Relaxed structures: Fe3S

Films of Fe3S were cut with (100) or (110) faces. Each has the bulk's composition, and bare surfaces. The in-plane lattice was held at the bulk's, and all atoms relaxed.

Fe3S (I-4), spin-polarized, relaxed in PBEsol:
{"group": "I-4", "cell": {"a": 8.927, "c": 4.273}, "sites": [["Fe", "8g", 0.0283, 0.1384, 0.7604], ["Fe", "8g", 0.0808, 0.6055, 0.98], ["Fe", "8g", 0.1725, 0.7194, 0.4979], ["S", "8g", 0.0423, 0.2105, 0.2556]]}

The (100) surface of Fe3S (I-4), 8.9 Å film, spin-polarized, relaxed in PBEsol:
32
Lattice="4.2728 0 0 0 8.928 0 0 0 21.4238" pbc="T T F"
S 3.043 1.626 6.32
S 1.105 7.436 6.881
Fe 0.953 0.765 7.118
Fe 1.91 3.386 7.269
Fe 0.259 5.377 7.316
Fe 3.005 8.719 7.645
Fe 4.088 2.56 8.051
Fe 2.349 6.213 8.252
S 3.253 4.365 8.831
Fe 0.147 7.386 8.892
Fe 2.009 1.703 9.086
Fe 1.122 4.228 9.461
Fe 4.24 0.8 9.83
Fe 2.229 8.177 9.866
S 1.156 6.335 10.492
Fe 3.314 3.148 10.728
Fe 3.314 5.78 10.695
S 1.156 2.593 10.932
Fe 2.229 0.751 11.558
Fe 4.24 8.128 11.594
Fe 1.122 4.7 11.963
Fe 2.009 7.225 12.338
Fe 0.147 1.542 12.532
S 3.253 4.563 12.593
Fe 2.349 2.715 13.171
Fe 4.088 6.368 13.373
Fe 3.005 0.209 13.779
Fe 0.259 3.551 14.107
Fe 1.91 5.542 14.155
Fe 0.953 8.163 14.306
S 1.105 1.492 14.543
S 3.043 7.302 15.103
